Relaxed point defects in Mg2TeSe (Pmmn)

Each is one defect in a periodic cell, named by the atoms that it adds and removes. Nearby atoms may have rearranged, and its site needn't be the most stable one. Unless it was free, the lattice is the bulk crystal's, which may come from another functional.

Te in place of one Mg atom (Mg23Se12Te13, charge +2), loosely relaxed in r2SCAN+rVV10:
48
Lattice="0 6.6083 -6.9809 0 -6.6083 -6.9809 -12.038 0 0" pbc="T T T"
Mg -8.995 -0.007 -12.123
Mg -5.015 0.034 -12.129
Mg -1.043 -0.009 -12.114
Se -11.037 -1.8 -11.059
Se -6.999 -1.611 -11.034
Se -3.036 -1.612 -11.033
Se -5.016 1.689 -9.958
Se -8.96 1.671 -9.92
Se -1.077 1.669 -9.921
Mg -6.923 -3.378 -8.985
Mg -3.109 -3.377 -8.981
Mg -11.032 -3.501 -8.892
Mg -6.946 0.068 -8.9
Mg -3.096 0.072 -8.901
Mg -11.038 3.319 -8.868
Mg -6.984 3.312 -8.842
Mg -3.048 3.313 -8.838
Te -11.042 -0.098 -8.653
Te -8.971 -1.71 -7.568
Te -5.019 -1.654 -7.619
Te -1.068 -1.684 -7.563
Te -9.026 4.946 -7.575
Te -1.01 4.949 -7.571
Te -5.017 5.012 -7.577
Te -7.054 -4.861 -6.417
Te -2.985 -4.868 -6.411
Te -7.011 1.633 -6.398
Te -3.025 1.635 -6.394
Te -11.043 -4.961 -6.339
Te -11.035 1.644 -6.306
Mg -5.016 3.348 -5.155
Mg -5.02 -3.256 -5.115
Mg -5.018 -0.035 -5.111
Mg -8.865 3.35 -5.099
Mg -1.17 3.351 -5.095
Mg -9.06 -3.284 -5.018
Mg -0.98 -3.283 -5.016
Mg -8.956 -0.029 -5.03
Mg -1.081 -0.024 -5.021
Se -3.014 -1.652 -4.031
Se -11.038 -1.639 -4.044
Se -7.022 -1.647 -4.032
Se -9.008 1.642 -2.958
Se -5.017 1.634 -2.99
Se -1.028 1.649 -2.95
Mg -7.036 0.022 -1.869
Mg -2.999 0.021 -1.867
Mg -11.035 -0.018 -1.847

Te in place of one Mg atom (Mg23Se12Te13, charge +1, atomic moments summing to 0.6 μB), loosely relaxed in r2SCAN+rVV10:
48
Lattice="0 6.6083 -6.9809 0 -6.6083 -6.9809 -12.038 0 0" pbc="T T T"
Mg -8.983 0.046 -12.099
Mg -5.025 0.001 -12.097
Mg -1.041 -0.05 -12.104
Se -11.052 -1.797 -11.049
Se -3.032 -1.663 -11.009
Se -7.015 -1.592 -11.028
Se -8.813 1.849 -9.999
Se -4.987 1.672 -9.948
Se -1.074 1.656 -9.923
Mg -6.949 -3.355 -8.973
Mg -3.121 -3.406 -8.908
Mg -3.048 0.009 -8.866
Mg -6.961 0.12 -8.898
Mg -10.951 3.286 -8.911
Mg -6.955 3.358 -8.885
Mg -11.112 -3.443 -8.84
Mg -3.039 3.281 -8.84
Te -11.011 -0.04 -8.688
Te -8.978 -1.66 -7.588
Te -5.052 -1.644 -7.611
Te -0.989 4.906 -7.585
Te -9.013 4.988 -7.579
Te -5.015 4.987 -7.58
Te -1.187 -1.858 -7.506
Te -3.041 -4.987 -6.37
Te -7.035 -4.857 -6.426
Te -3.025 1.613 -6.387
Te -7.018 1.678 -6.391
Te -11.051 -4.978 -6.32
Te -11.041 1.646 -6.318
Mg -5.011 -3.261 -5.115
Mg -9.035 -3.227 -5.085
Mg -1.071 -0.085 -5.073
Mg -5.031 -0.025 -5.117
Mg -5.008 3.341 -5.142
Mg -1.159 3.319 -5.077
Mg -8.906 3.38 -5.108
Mg -1.028 -3.319 -5.043
Mg -8.968 0.008 -5.033
Se -11.031 -1.632 -4.051
Se -6.99 -1.574 -4.06
Se -3.029 -1.668 -4.021
Se -5.024 1.648 -2.985
Se -1.031 1.596 -2.957
Se -9.031 1.682 -2.952
Mg -11.042 -0.007 -1.853
Mg -2.988 -0.009 -1.866
Mg -7.027 0.05 -1.874

Mg in place of one Se atom (Mg25Se11Te12, charge +2), relaxed in r2SCAN+rVV10:
48
Lattice="0 6.6083 -6.9809 0 -6.6083 -6.9809 -12.038 0 0" pbc="T T T"
Mg -9.044 -0.038 -12.071
Mg -0.989 -0.036 -12.072
Mg -5.014 -0.065 -12.031
Se -11.036 -1.654 -11.013
Se -7.051 -1.652 -10.981
Se -2.981 -1.654 -10.98
Se -9.025 1.652 -9.882
Se -5.017 1.671 -9.933
Se -1.013 1.654 -9.881
Mg -6.975 -3.375 -8.862
Mg -3.057 -3.374 -8.861
Mg -11.034 -3.334 -8.883
Mg -11.039 0.026 -8.881
Mg -6.977 0.068 -8.864
Mg -3.059 0.068 -8.859
Mg -11.036 3.208 -8.808
Mg -6.996 3.298 -8.83
Mg -3.04 3.3 -8.827
Te -8.989 -1.652 -7.575
Te -5.019 -1.653 -7.584
Te -1.044 -1.658 -7.576
Te -9.081 4.954 -7.632
Te -5.018 4.956 -7.566
Te -0.954 4.956 -7.632
Te -6.992 -5.033 -6.381
Te -3.038 -5.026 -6.378
Te -6.991 1.722 -6.381
Te -3.039 1.724 -6.38
Te -11.033 -4.811 -6.284
Te -11.039 1.505 -6.283
Mg -11.036 -1.655 -5.624
Mg -5.017 -3.3 -5.135
Mg -5.014 -0.006 -5.135
Mg -9.043 3.339 -5.09
Mg -0.988 3.34 -5.091
Mg -5.015 3.367 -5.05
Mg -8.73 -3.406 -5.019
Mg -1.301 -3.398 -5.015
Mg -8.732 0.096 -5.021
Mg -1.301 0.096 -5.016
Se -6.975 -1.658 -4.022
Se -3.06 -1.648 -4.018
Se -5.017 1.631 -2.952
Se -9.021 1.647 -2.9
Se -1.009 1.649 -2.901
Mg -6.996 0.002 -1.85
Mg -3.039 0.004 -1.846
Mg -11.037 0.094 -1.826

Mg in place of one Se atom (Mg25Se11Te12, charge +4), loosely relaxed in r2SCAN+rVV10:
48
Lattice="0 6.6083 -6.9809 0 -6.6083 -6.9809 -12.038 0 0" pbc="T T T"
Mg -8.982 -0.053 -12.011
Mg -5.011 -0.084 -12.022
Mg -1.056 -0.047 -12.013
Se -11.036 -1.653 -11.057
Se -7.03 -1.657 -10.952
Se -3.003 -1.65 -10.951
Se -5.021 1.701 -9.96
Se -9.038 1.689 -9.854
Se -0.995 1.693 -9.85
Mg -11.036 -3.308 -8.982
Mg -11.035 0.002 -8.98
Mg -6.933 -3.427 -8.882
Mg -3.101 -3.425 -8.885
Mg -6.933 0.118 -8.886
Mg -3.102 0.12 -8.882
Mg -6.981 3.32 -8.832
Mg -3.059 3.322 -8.838
Mg -11.04 3.061 -8.504
Te -5.019 -1.654 -7.587
Te -1.157 -1.658 -7.644
Te -8.875 -1.649 -7.641
Te -9.115 4.946 -7.584
Te -5.016 4.955 -7.577
Te -0.919 4.964 -7.583
Te -6.972 -5.097 -6.399
Te -3.065 -5.083 -6.405
Te -6.966 1.775 -6.402
Te -3.061 1.792 -6.402
Mg -11.036 -1.655 -6.19
Te -11.039 -4.571 -6.133
Te -11.034 1.263 -6.133
Mg -5.019 -3.317 -5.18
Mg -5.012 0.01 -5.18
Mg -8.596 -3.462 -5.048
Mg -1.442 -3.457 -5.047
Mg -8.592 0.148 -5.049
Mg -1.438 0.157 -5.045
Mg -8.978 3.35 -5.032
Mg -5.02 3.386 -5.042
Mg -1.051 3.355 -5.03
Se -7.011 -1.658 -4.026
Se -3.021 -1.649 -4.025
Se -5.014 1.601 -2.979
Se -9.038 1.608 -2.872
Se -0.995 1.613 -2.871
Mg -6.976 -0.021 -1.857
Mg -3.054 -0.019 -1.851
Mg -11.03 0.24 -1.525

Mg in place of one Se atom (Mg25Se11Te12, charge -2), relaxed in r2SCAN+rVV10:
48
Lattice="0 6.6083 -6.9809 0 -6.6083 -6.9809 -12.038 0 0" pbc="T T T"
Mg -9.036 -0.048 -12.154
Mg -5.013 -0.031 -12.098
Mg -0.988 -0.045 -12.145
Se -7.001 -1.657 -11.086
Se -3.032 -1.65 -11.081
Se -11.035 -1.653 -11.033
Se -8.93 1.471 -9.91
Se -1.105 1.477 -9.903
Se -5.011 1.625 -9.915
Mg -11.041 3.161 -9.065
Mg -7.03 -3.284 -8.87
Mg -3 -3.27 -8.858
Mg -7.032 -0.034 -8.867
Mg -3.002 -0.026 -8.859
Mg -7.027 3.252 -8.869
Mg -3.012 3.262 -8.862
Mg -11.035 -3.291 -8.811
Mg -11.031 -0.017 -8.81
Te -9.051 4.957 -7.725
Te -0.988 4.955 -7.723
Te -5.019 -1.654 -7.597
Te -5.02 4.954 -7.601
Te -9.016 -1.662 -7.54
Te -1.005 -1.647 -7.526
Te -11.031 -5.037 -6.448
Te -7.011 -4.948 -6.369
Te -3.01 -4.943 -6.368
Te -7.024 1.636 -6.371
Te -3.021 1.643 -6.366
Te -11.04 1.73 -6.446
Mg -9.045 3.345 -5.167
Mg -0.997 3.354 -5.17
Mg -5.007 -3.272 -5.068
Mg -5.022 -0.034 -5.068
Mg -5.019 3.333 -5.117
Mg -8.937 -3.312 -4.96
Mg -1.092 -3.315 -4.961
Mg -8.942 0.001 -4.966
Mg -1.093 0.015 -4.956
Mg -11.036 -1.654 -4.295
Se -6.899 -1.675 -4.021
Se -3.128 -1.631 -4.018
Se -5.022 1.677 -2.934
Se -8.932 1.82 -2.927
Se -1.106 1.834 -2.925
Mg -11.041 0.14 -2.084
Mg -7.026 0.04 -1.884
Mg -3.011 0.05 -1.885

Mg in place of one Se atom (Mg25Se11Te12, charge -4), loosely relaxed in r2SCAN+rVV10:
48
Lattice="0 6.6083 -6.9809 0 -6.6083 -6.9809 -12.038 0 0" pbc="T T T"
Mg -8.984 -0.041 -12.114
Mg -5.009 -0.013 -12.098
Mg -1.038 -0.023 -12.104
Se -11.036 -1.654 -11.06
Se -3.118 -1.66 -11.062
Se -6.915 -1.648 -11.062
Se -8.92 1.507 -9.921
Se -1.117 1.507 -9.911
Se -5.01 1.639 -9.879
Mg -7.023 -3.275 -8.891
Mg -3.011 -3.273 -8.897
Mg -7.023 -0.034 -8.899
Mg -3.011 -0.034 -8.89
Mg -7.044 3.247 -8.857
Mg -11.049 3.342 -8.936
Mg -2.993 3.266 -8.852
Mg -11.033 -3.337 -8.845
Mg -11.038 0.029 -8.845
Te -1.022 -1.661 -7.678
Te -9.011 -1.646 -7.678
Te -5.017 -1.653 -7.554
Te -5.017 4.953 -7.583
Te -8.913 4.932 -7.511
Te -1.123 4.976 -7.511
Te -11.026 -5.091 -6.495
Te -11.042 1.783 -6.493
Te -6.983 -4.897 -6.364
Te -3.029 -4.89 -6.355
Te -7.005 1.582 -6.357
Te -3.049 1.587 -6.363
Mg -8.993 3.324 -5.124
Mg -5.024 3.313 -5.117
Mg -1.049 3.341 -5.13
Mg -9.07 -3.242 -5.045
Mg -5.003 -3.248 -5.007
Mg -0.966 -3.224 -5.029
Mg -9.065 -0.083 -5.031
Mg -5.03 -0.06 -5.007
Mg -0.959 -0.065 -5.039
Mg -11.033 -1.655 -4.115
Se -6.914 -1.676 -3.986
Se -3.119 -1.633 -3.984
Se -5.024 1.661 -2.898
Se -8.917 1.794 -2.932
Se -1.114 1.793 -2.938
Mg -11.032 -0.044 -1.955
Mg -7.045 0.034 -1.873
Mg -2.993 0.053 -1.874

Mg in place of one Se atom (Mg25Se11Te12, charge +3, atomic moments summing to 0.3 μB), loosely relaxed in r2SCAN+rVV10:
48
Lattice="0 6.6083 -6.9809 0 -6.6083 -6.9809 -12.038 0 0" pbc="T T T"
Mg -5.015 -0.073 -12.032
Mg -9.015 -0.042 -12.046
Mg -1.02 -0.039 -12.045
Se -11.036 -1.652 -11.035
Se -7.042 -1.655 -10.97
Se -2.991 -1.651 -10.97
Se -9.035 1.677 -9.871
Se -5.018 1.684 -9.948
Se -1 1.679 -9.87
Mg -6.955 -3.401 -8.876
Mg -3.078 -3.401 -8.878
Mg -11.034 -3.315 -8.932
Mg -11.037 0.009 -8.931
Mg -6.956 0.093 -8.878
Mg -3.079 0.094 -8.876
Mg -6.988 3.307 -8.83
Mg -3.047 3.309 -8.831
Mg -11.038 3.107 -8.605
Te -8.941 -1.65 -7.612
Te -5.017 -1.654 -7.59
Te -1.093 -1.659 -7.613
Te -9.098 4.949 -7.614
Te -5.017 4.955 -7.573
Te -0.936 4.961 -7.614
Te -6.983 -5.054 -6.39
Te -3.051 -5.049 -6.39
Te -6.984 1.743 -6.389
Te -3.05 1.748 -6.389
Te -11.033 -4.703 -6.213
Te -11.037 1.399 -6.212
Mg -11.036 -1.654 -5.919
Mg -5.018 -3.307 -5.159
Mg -5.015 0 -5.159
Mg -9.014 3.341 -5.064
Mg -1.018 3.344 -5.065
Mg -5.018 3.374 -5.051
Mg -8.672 -3.423 -5.031
Mg -1.361 -3.419 -5.033
Mg -8.673 0.112 -5.033
Mg -1.36 0.116 -5.031
Se -6.989 -1.656 -4.021
Se -3.044 -1.65 -4.021
Se -5.016 1.616 -2.967
Se -9.033 1.622 -2.889
Se -0.998 1.625 -2.89
Mg -6.986 -0.007 -1.85
Mg -3.046 -0.005 -1.849
Mg -11.034 0.196 -1.624

Mg in place of one Se atom (Mg25Se11Te12, charge +1, atomic moments summing to 0.3 μB), relaxed in r2SCAN+rVV10:
48
Lattice="0 6.6083 -6.9809 0 -6.6083 -6.9809 -12.038 0 0" pbc="T T T"
Mg -5.015 -0.054 -12.052
Mg -9.049 -0.021 -12.088
Mg -0.981 -0.016 -12.086
Se -11.035 -1.653 -11.033
Se -7.043 -1.655 -11.023
Se -2.99 -1.652 -11.024
Se -5.013 1.643 -9.926
Se -9.015 1.657 -9.893
Se -1.024 1.658 -9.89
Mg -11.035 -3.33 -8.875
Mg -7.003 -3.346 -8.871
Mg -3.03 -3.343 -8.875
Mg -11.037 0.024 -8.875
Mg -7.004 0.037 -8.875
Mg -3.031 0.039 -8.871
Mg -11.037 3.227 -8.857
Mg -6.988 3.278 -8.823
Mg -3.047 3.284 -8.821
Te -9.007 -1.654 -7.634
Te -5.017 -1.653 -7.595
Te -1.027 -1.652 -7.633
Te -9.068 4.952 -7.644
Te -5.016 4.955 -7.553
Te -0.966 4.956 -7.644
Te -7.002 -5 -6.373
Te -3.028 -4.988 -6.369
Te -7.007 1.682 -6.37
Te -3.03 1.694 -6.371
Te -11.03 -4.808 -6.282
Te -11.041 1.502 -6.282
Mg -11.036 -1.654 -5.404
Mg -5.019 -3.296 -5.123
Mg -5.015 -0.01 -5.123
Mg -9.052 3.317 -5.105
Mg -0.983 3.322 -5.107
Mg -5.019 3.356 -5.071
Mg -8.734 -3.307 -4.99
Mg -1.293 -3.298 -4.982
Mg -8.74 -0.009 -4.983
Mg -1.298 0 -4.989
Se -6.889 -1.664 -3.989
Se -3.144 -1.642 -3.989
Se -9.01 1.643 -2.909
Se -1.019 1.645 -2.911
Se -5.02 1.659 -2.944
Mg -11.034 0.075 -1.873
Mg -6.987 0.017 -1.84
Mg -3.046 0.024 -1.842

Mg in place of one Se atom (Mg25Se11Te12, charge -1, atomic moments summing to 0.3 μB), relaxed in r2SCAN+rVV10:
48
Lattice="0 6.6083 -6.9809 0 -6.6083 -6.9809 -12.038 0 0" pbc="T T T"
Mg -9.034 -0.065 -12.143
Mg -0.99 -0.062 -12.137
Mg -5.011 -0.04 -12.079
Se -7.009 -1.651 -11.053
Se -11.036 -1.653 -11.021
Se -3.023 -1.655 -11.05
Se -8.953 1.484 -9.912
Se -1.089 1.481 -9.9
Se -5.016 1.64 -9.923
Mg -11.044 3.142 -9.027
Mg -7.024 -3.295 -8.851
Mg -7.029 -0.012 -8.852
Mg -7.022 3.265 -8.876
Mg -3.014 3.27 -8.872
Mg -11.032 -3.286 -8.817
Mg -3.004 -3.294 -8.848
Mg -11.038 -0.021 -8.816
Mg -3.009 -0.013 -8.847
Te -9.055 4.952 -7.732
Te -0.982 4.957 -7.728
Te -5.017 -1.654 -7.591
Te -5.02 4.954 -7.606
Te -9.039 -1.652 -7.487
Te -0.992 -1.656 -7.484
Te -11.028 -5.053 -6.453
Te -11.043 1.749 -6.452
Te -7.001 -4.976 -6.376
Te -3.019 -4.97 -6.373
Te -7.013 1.665 -6.375
Te -3.031 1.667 -6.373
Mg -9.042 3.363 -5.159
Mg -0.999 3.368 -5.16
Mg -5.012 -3.275 -5.076
Mg -5.02 -0.032 -5.076
Mg -5.02 3.341 -5.098
Mg -8.943 -3.406 -5.024
Mg -1.076 -3.409 -5.013
Mg -8.955 0.102 -5.018
Mg -1.086 0.101 -5.019
Mg -11.035 -1.654 -4.288
Se -6.964 -1.664 -4.039
Se -3.067 -1.643 -4.037
Se -5.019 1.661 -2.942
Se -8.945 1.819 -2.922
Se -1.081 1.82 -2.928
Mg -11.034 0.159 -2.046
Mg -7.023 0.032 -1.893
Mg -3.015 0.037 -1.892

Mg in place of one Se atom (Mg25Se11Te12, charge -3, atomic moments summing to 0.3 μB), loosely relaxed in r2SCAN+rVV10:
48
Lattice="0 6.6083 -6.9809 0 -6.6083 -6.9809 -12.038 0 0" pbc="T T T"
Mg -9.011 -0.05 -12.125
Mg -5.01 -0.022 -12.103
Mg -1.012 -0.04 -12.119
Se -6.956 -1.65 -11.07
Se -3.077 -1.657 -11.068
Se -11.035 -1.654 -11.034
Se -8.922 1.49 -9.916
Se -1.114 1.488 -9.901
Se -5.014 1.633 -9.901
Mg -11.046 3.235 -8.968
Mg -7.022 -3.28 -8.877
Mg -3.007 -3.273 -8.873
Mg -7.026 -0.034 -8.876
Mg -3.012 -0.03 -8.873
Mg -7.042 3.249 -8.859
Mg -3 3.262 -8.857
Mg -11.038 -3.308 -8.824
Mg -11.032 0 -8.824
Te -8.996 -1.661 -7.609
Te -5.018 -1.655 -7.578
Te -1.035 -1.646 -7.605
Te -8.985 4.952 -7.603
Te -5.019 4.954 -7.601
Te -1.054 4.957 -7.6
Te -11.021 -5.064 -6.457
Te -11.051 1.756 -6.455
Te -7.012 -4.922 -6.359
Te -3.011 -4.919 -6.352
Te -7.019 1.611 -6.351
Te -3.02 1.615 -6.357
Mg -9.02 3.34 -5.141
Mg -5.021 3.322 -5.122
Mg -1.022 3.351 -5.141
Mg -9.014 -3.269 -5.004
Mg -5.003 -3.26 -5.043
Mg -1.014 -3.262 -4.996
Mg -9.015 -0.048 -5.001
Mg -5.027 -0.049 -5.043
Mg -1.015 -0.036 -4.998
Mg -11.033 -1.654 -4.135
Se -6.913 -1.678 -4.008
Se -3.116 -1.631 -4.007
Se -5.021 1.666 -2.92
Se -8.921 1.811 -2.924
Se -1.113 1.811 -2.931
Mg -11.036 0.065 -1.987
Mg -7.039 0.038 -1.878
Mg -2.997 0.05 -1.877

Mg in place of one Te atom (Mg25Se12Te11, charge +4), loosely relaxed in r2SCAN+rVV10:
48
Lattice="0 6.6083 -6.9809 0 -6.6083 -6.9809 -12.038 0 0" pbc="T T T"
Mg -8.822 -0.131 -11.975
Mg -5.115 -0.111 -11.987
Mg -1.232 -0.109 -11.767
Se -11.031 -1.455 -11.134
Se -7.005 -1.731 -10.968
Se -3.053 -1.7 -10.96
Se -9.034 1.649 -9.97
Se -5.061 1.653 -9.925
Se -1.014 1.657 -9.824
Mg -10.804 -3.166 -9.251
Mg -3.178 -3.279 -8.879
Mg -6.969 -3.337 -8.82
Mg -10.944 0.036 -8.828
Mg -7.022 0.007 -8.83
Mg -3.144 0.054 -8.835
Mg -3.152 3.249 -8.843
Mg -10.948 3.263 -8.832
Mg -7.023 3.293 -8.831
Te -9.025 -1.741 -7.571
Te -9.027 5.032 -7.573
Mg -0.804 -4.953 -7.538
Te -0.865 -2.076 -7.519
Te -4.998 -1.634 -7.518
Te -5.003 4.938 -7.518
Te -0.865 5.39 -7.517
Te -7.079 -4.959 -6.355
Te -11.036 1.65 -6.402
Te -6.999 1.652 -6.413
Te -2.92 1.662 -6.395
Te -3.117 -4.953 -6.223
Mg -0.971 -0.084 -5.189
Mg -8.958 0.001 -5.208
Mg -8.957 3.299 -5.206
Mg -0.962 3.397 -5.192
Mg -5.019 0.025 -5.112
Mg -5.017 3.281 -5.111
Mg -8.823 -3.178 -4.992
Mg -5.12 -3.192 -5.008
Mg -1.233 -3.187 -4.785
Se -11.03 -1.849 -4.153
Se -7.008 -1.575 -3.988
Se -3.052 -1.593 -3.979
Se -9.021 1.649 -2.979
Se -0.874 1.658 -3.049
Se -5.008 1.654 -2.925
Mg -10.804 -0.141 -2.267
Mg -3.181 -0.02 -1.893
Mg -6.972 0.03 -1.839

Mg in place of one Te atom (Mg25Se12Te11, charge -2), relaxed in r2SCAN+rVV10:
48
Lattice="0 6.6083 -6.9809 0 -6.6083 -6.9809 -12.038 0 0" pbc="T T T"
Mg -5.015 0 -12.138
Mg -9.243 -0.087 -11.989
Mg -0.79 -0.075 -11.983
Se -7.021 -1.633 -11.029
Se -3.003 -1.611 -11.042
Se -11.026 -1.856 -10.891
Se -5.017 1.649 -9.974
Se -9.054 1.636 -9.871
Se -0.98 1.66 -9.869
Mg -11.045 -3.502 -8.873
Mg -7.037 -3.355 -8.878
Mg -2.987 -3.327 -8.885
Mg -7.037 0.014 -8.863
Mg -2.993 0.027 -8.864
Mg -7.034 3.269 -8.863
Mg -2.994 3.283 -8.862
Mg -11.03 -0.022 -8.808
Mg -11.042 3.318 -8.81
Te -9.016 -1.668 -7.591
Te -5.016 -1.679 -7.611
Te -1.009 -1.658 -7.577
Te -9.027 4.95 -7.583
Te -5.01 4.978 -7.613
Te -1.016 4.966 -7.588
Mg -11.036 -4.951 -6.491
Te -7.16 -4.968 -6.371
Te -2.875 -4.949 -6.37
Te -3.073 1.642 -6.416
Te -11.036 1.652 -6.386
Te -6.96 1.655 -6.417
Mg -5.022 -3.311 -5.158
Mg -8.987 -0.025 -5.173
Mg -1.047 -0.009 -5.154
Mg -8.984 3.307 -5.157
Mg -1.049 3.326 -5.17
Mg -5.022 -0.052 -5.086
Mg -5.013 3.35 -5.085
Mg -9.237 -3.229 -4.998
Mg -0.796 -3.221 -4.999
Se -7.032 -1.699 -4.058
Se -3.014 -1.678 -4.049
Se -11.042 -1.453 -3.907
Se -8.839 1.626 -3.108
Se -1.193 1.672 -3.107
Se -5.016 1.648 -2.932
Mg -7.044 0.017 -1.901
Mg -2.991 0.045 -1.898
Mg -11.02 0.188 -1.882

Mg in place of one Te atom (Mg25Se12Te11, charge -4), relaxed in r2SCAN+rVV10:
48
Lattice="0 6.6083 -6.9809 0 -6.6083 -6.9809 -12.038 0 0" pbc="T T T"
Mg -4.971 0.01 -12.153
Mg -9.253 0.061 -12.076
Mg -0.783 0.07 -12.073
Se -6.991 -1.627 -11.022
Se -3.013 -1.603 -11.036
Se -11.02 -1.851 -10.907
Se -5.017 1.648 -9.969
Se -9.044 1.641 -9.831
Se -0.988 1.654 -9.83
Mg -7.021 -3.358 -8.855
Mg -2.994 -3.317 -8.871
Mg -7.042 0.032 -8.873
Mg -2.987 0.044 -8.867
Mg -7.046 3.251 -8.868
Mg -2.993 3.262 -8.871
Mg -11.023 -3.491 -8.829
Mg -11.026 -0.023 -8.834
Mg -11.042 3.32 -8.838
Te -5.022 -1.653 -7.612
Te -8.989 -1.641 -7.583
Te -1.028 -1.621 -7.579
Te -8.999 4.917 -7.575
Te -5.016 4.948 -7.613
Te -1.041 4.939 -7.59
Mg -11.034 -4.943 -6.472
Te -7.036 -5.036 -6.4
Te -3.001 -4.889 -6.399
Te -6.953 1.636 -6.414
Te -11.035 1.651 -6.355
Te -3.077 1.659 -6.415
Mg -5.061 -3.325 -5.173
Mg -9.238 -3.371 -5.08
Mg -0.794 -3.363 -5.088
Mg -8.985 -0.054 -5.127
Mg -5.012 -0.054 -5.086
Mg -1.063 -0.04 -5.119
Mg -8.966 3.341 -5.116
Mg -5.016 3.35 -5.084
Mg -1.051 3.354 -5.128
Se -7.019 -1.709 -4.058
Se -3.038 -1.686 -4.038
Se -11.055 -1.453 -3.922
Se -8.807 1.636 -3.082
Se -1.225 1.662 -3.081
Se -5.016 1.647 -2.945
Mg -7.04 0.005 -1.893
Mg -3.015 0.047 -1.872
Mg -11.045 0.18 -1.83

Mg in place of one Te atom (Mg25Se12Te11, charge +3, atomic moments summing to 0.3 μB), loosely relaxed in r2SCAN+rVV10:
48
Lattice="0 6.6083 -6.9809 0 -6.6083 -6.9809 -12.038 0 0" pbc="T T T"
Mg -8.89 -0.106 -12.006
Mg -5.096 -0.086 -12.003
Mg -1.171 -0.099 -11.833
Se -11.032 -1.509 -11.116
Se -7.017 -1.706 -10.988
Se -3.042 -1.684 -10.979
Se -9.054 1.652 -9.97
Se -5.033 1.654 -9.917
Se -1.012 1.653 -9.852
Mg -10.838 -3.191 -9.166
Mg -3.132 -3.292 -8.878
Mg -7.015 0.016 -8.851
Mg -7.018 3.287 -8.851
Mg -6.98 -3.333 -8.836
Mg -10.993 0.032 -8.83
Mg -3.067 0.023 -8.811
Mg -10.996 3.272 -8.83
Mg -3.07 3.284 -8.813
Te -0.933 -1.903 -7.561
Te -9.032 -1.721 -7.577
Te -9.035 5.023 -7.577
Te -0.935 5.205 -7.561
Te -5.015 -1.641 -7.537
Te -5.017 4.946 -7.538
Mg -0.563 -4.955 -7.373
Te -7.087 -4.957 -6.359
Te -11.047 1.65 -6.391
Te -7.014 1.652 -6.411
Te -2.946 1.655 -6.365
Te -3.076 -4.953 -6.295
Mg -0.986 -0.073 -5.169
Mg -8.984 -0.003 -5.189
Mg -8.985 3.307 -5.189
Mg -0.984 3.379 -5.171
Mg -5.023 0.009 -5.115
Mg -5.022 3.297 -5.115
Mg -8.891 -3.199 -5.026
Mg -5.098 -3.215 -5.022
Mg -1.172 -3.202 -4.849
Se -11.033 -1.794 -4.135
Se -7.02 -1.597 -4.008
Se -3.041 -1.615 -3.998
Se -9.019 1.652 -2.98
Se -0.919 1.653 -2.963
Se -5.013 1.653 -2.934
Mg -10.84 -0.112 -2.185
Mg -6.981 0.028 -1.855
Mg -3.134 -0.01 -1.896

Mg in place of one Te atom (Mg25Se12Te11, charge -1, atomic moments summing to 0.3 μB), loosely relaxed in r2SCAN+rVV10:
48
Lattice="0 6.6083 -6.9809 0 -6.6083 -6.9809 -12.038 0 0" pbc="T T T"
Mg -5.017 -0.006 -12.105
Mg -9.134 -0.057 -11.959
Mg -0.893 -0.05 -11.96
Se -7.022 -1.632 -11.019
Se -3.006 -1.62 -11.026
Se -11.029 -1.762 -10.941
Se -5.016 1.648 -9.951
Se -9.036 1.641 -9.844
Se -0.997 1.654 -9.842
Mg -11.044 -3.495 -8.967
Mg -7.037 -3.352 -8.885
Mg -2.989 -3.336 -8.886
Mg -11.033 -0.024 -8.795
Mg -7.023 0.01 -8.837
Mg -3.009 0.016 -8.839
Mg -11.038 3.321 -8.796
Mg -7.022 3.28 -8.84
Mg -3.009 3.287 -8.838
Te -9.038 -1.711 -7.583
Te -5.017 -1.69 -7.597
Te -0.99 -1.708 -7.571
Te -9.042 5.003 -7.573
Te -5.014 4.986 -7.597
Te -0.996 5.009 -7.582
Mg -11.038 -4.953 -6.566
Te -7.124 -4.962 -6.36
Te -2.909 -4.956 -6.36
Te -3.063 1.639 -6.411
Te -11.036 1.65 -6.391
Te -6.969 1.66 -6.41
Mg -8.987 -0.035 -5.188
Mg -1.043 -0.024 -5.173
Mg -8.989 3.323 -5.174
Mg -1.047 3.334 -5.187
Mg -5.017 -3.305 -5.124
Mg -5.02 -0.048 -5.092
Mg -5.013 3.345 -5.091
Mg -9.141 -3.258 -4.978
Mg -0.899 -3.252 -4.972
Se -7.027 -1.69 -4.044
Se -3.01 -1.678 -4.038
Se -11.04 -1.545 -3.957
Se -8.864 1.628 -3.127
Se -1.168 1.67 -3.127
Se -5.016 1.649 -2.938
Mg -11.023 0.183 -1.978
Mg -7.042 0.025 -1.904
Mg -2.994 0.041 -1.905

Mg in place of one Te atom (Mg25Se12Te11, charge -3, atomic moments summing to 0.3 μB), relaxed in r2SCAN+rVV10:
48
Lattice="0 6.6083 -6.9809 0 -6.6083 -6.9809 -12.038 0 0" pbc="T T T"
Mg -4.995 0.004 -12.146
Mg -9.24 0.003 -12.035
Mg -0.796 0.015 -12.035
Se -7.012 -1.632 -11.031
Se -2.998 -1.601 -11.038
Se -11.026 -1.839 -10.895
Se -5.016 1.648 -9.966
Se -9.043 1.641 -9.843
Se -0.989 1.655 -9.843
Mg -11.033 -3.5 -8.86
Mg -7.03 -3.359 -8.87
Mg -2.992 -3.324 -8.875
Mg -7.042 0.022 -8.866
Mg -2.987 0.036 -8.857
Mg -7.045 3.26 -8.86
Mg -2.994 3.273 -8.863
Mg -11.026 -0.021 -8.814
Mg -11.041 3.317 -8.817
Te -9 -1.666 -7.589
Te -5.023 -1.657 -7.614
Te -1.013 -1.648 -7.584
Te -9.014 4.941 -7.577
Te -5.019 4.953 -7.615
Te -1.028 4.963 -7.599
Mg -11.034 -4.946 -6.478
Te -7.067 -4.989 -6.379
Te -2.967 -4.932 -6.377
Te -6.957 1.648 -6.402
Te -3.075 1.648 -6.402
Te -11.035 1.652 -6.377
Mg -5.035 -3.317 -5.165
Mg -8.994 -0.048 -5.157
Mg -1.043 3.349 -5.16
Mg -5.019 -0.054 -5.077
Mg -1.047 -0.029 -5.146
Mg -8.984 3.329 -5.141
Mg -5.01 3.352 -5.075
Mg -9.228 -3.318 -5.042
Mg -0.804 -3.307 -5.049
Se -7.033 -1.71 -4.061
Se -3.017 -1.68 -4.045
Se -11.05 -1.468 -3.911
Se -8.829 1.627 -3.107
Se -1.204 1.67 -3.109
Se -5.017 1.648 -2.929
Mg -7.043 0.012 -1.896
Mg -3.006 0.049 -1.886
Mg -11.035 0.185 -1.865
